Relaxed structures: P63/mmc CuAlO2(11-20) on P42/mnm SnO2(101)

1 cell of CuAlO2(11-20) on 2 of SnO2(101), with [1-100] along [010]; the film is strained by +1.5% and −3.2% in the plane and +0.6% along its normal. The learned potential PET-MAD placed the film on the substrate, for up to three pairs of terminations. DFT then relaxed up to 6 Å on each side of the interface, with the rest of the substrate held and the rest of the film rigid, and the same atoms of each slab alone.

The strained slab of P63/mmc CuAlO2(11-20) alone (26 Al, 26 Cu and 52 O atoms), relaxed in r2SCAN+rVV10:
104
Lattice="4.7519 0 0 0 11.4633 0 0 0 30.24" pbc="T T F"
O 0.736 2.777 6.522
O 2.639 4.753 6.522
O 2.639 8.509 6.522
O 0.736 10.485 6.521
Cu 0.731 0.899 6.616
Cu 2.644 6.631 6.615
Al 4.063 3.765 6.765
Al 4.064 9.497 6.764
Al 1.687 3.766 7.877
Al 1.688 9.497 7.876
O 3.224 2.763 8.015
O 0.15 4.769 8.014
O 0.15 8.494 8.014
O 3.225 10.5 8.014
Cu 3.231 0.9 8.07
Cu 0.144 6.632 8.07
Cu 0.877 0.9 9.408
O 0.887 2.785 9.402
O 2.487 4.747 9.4
Cu 2.498 6.632 9.407
O 2.488 8.517 9.4
O 0.888 10.479 9.4
Al 4.063 3.766 9.458
Al 4.064 9.498 9.457
Al 1.688 3.767 10.826
Al 1.688 9.499 10.825
Cu 3.267 0.901 10.856
O 3.272 2.781 10.851
O 0.103 4.753 10.85
Cu 0.109 6.633 10.855
O 0.103 8.512 10.851
O 3.272 10.485 10.85
Cu 0.896 0.902 12.27
O 0.899 2.779 12.271
Al 4.063 3.768 12.269
O 2.477 4.757 12.269
Cu 2.479 6.634 12.27
O 2.474 8.51 12.27
Al 4.065 9.499 12.269
O 0.901 10.488 12.268
Cu 3.272 0.902 13.695
O 3.275 2.779 13.695
Al 1.687 3.768 13.694
O 0.101 4.757 13.694
Cu 0.103 6.634 13.695
O 0.098 8.51 13.695
Al 1.689 9.499 13.694
O 3.276 10.488 13.693
Cu 0.896 0.902 15.12
O 0.899 2.779 15.12
Al 4.063 3.768 15.119
O 2.477 4.757 15.119
Cu 2.479 6.634 15.12
O 2.474 8.51 15.119
Al 4.065 9.499 15.119
O 0.901 10.488 15.118
Cu 3.272 0.902 16.544
O 3.275 2.779 16.545
Al 1.687 3.768 16.544
O 0.101 4.757 16.543
Cu 0.103 6.634 16.544
O 0.098 8.51 16.544
Al 1.689 9.499 16.544
O 3.276 10.488 16.542
Cu 0.896 0.902 17.969
O 0.899 2.779 17.97
Al 4.063 3.768 17.969
O 2.477 4.757 17.968
Cu 2.479 6.634 17.969
O 2.474 8.51 17.969
Al 4.065 9.499 17.968
O 0.901 10.488 17.967
Cu 3.269 0.902 19.389
O 3.271 2.781 19.387
Al 1.687 3.769 19.414
O 0.104 4.755 19.387
Cu 0.107 6.634 19.39
O 0.103 8.512 19.386
Al 1.688 9.5 19.414
O 3.272 10.486 19.385
Cu 0.88 0.902 20.829
O 0.885 2.789 20.838
Al 4.063 3.768 20.779
O 2.489 4.747 20.839
Cu 2.496 6.634 20.83
O 2.489 8.52 20.837
Al 4.063 9.5 20.778
O 0.886 10.479 20.838
Cu 3.233 0.901 22.185
O 3.223 2.76 22.23
O 0.154 4.774 22.233
Cu 0.141 6.634 22.186
O 0.152 8.492 22.231
O 3.223 10.505 22.232
Al 1.687 3.767 22.366
Al 1.688 9.499 22.365
Al 4.063 3.766 23.478
Al 4.062 9.496 23.478
Cu 0.718 0.898 23.635
Cu 2.66 6.63 23.638
O 0.736 2.774 23.716
O 2.637 4.755 23.723
O 2.637 8.504 23.717
O 0.736 10.487 23.718
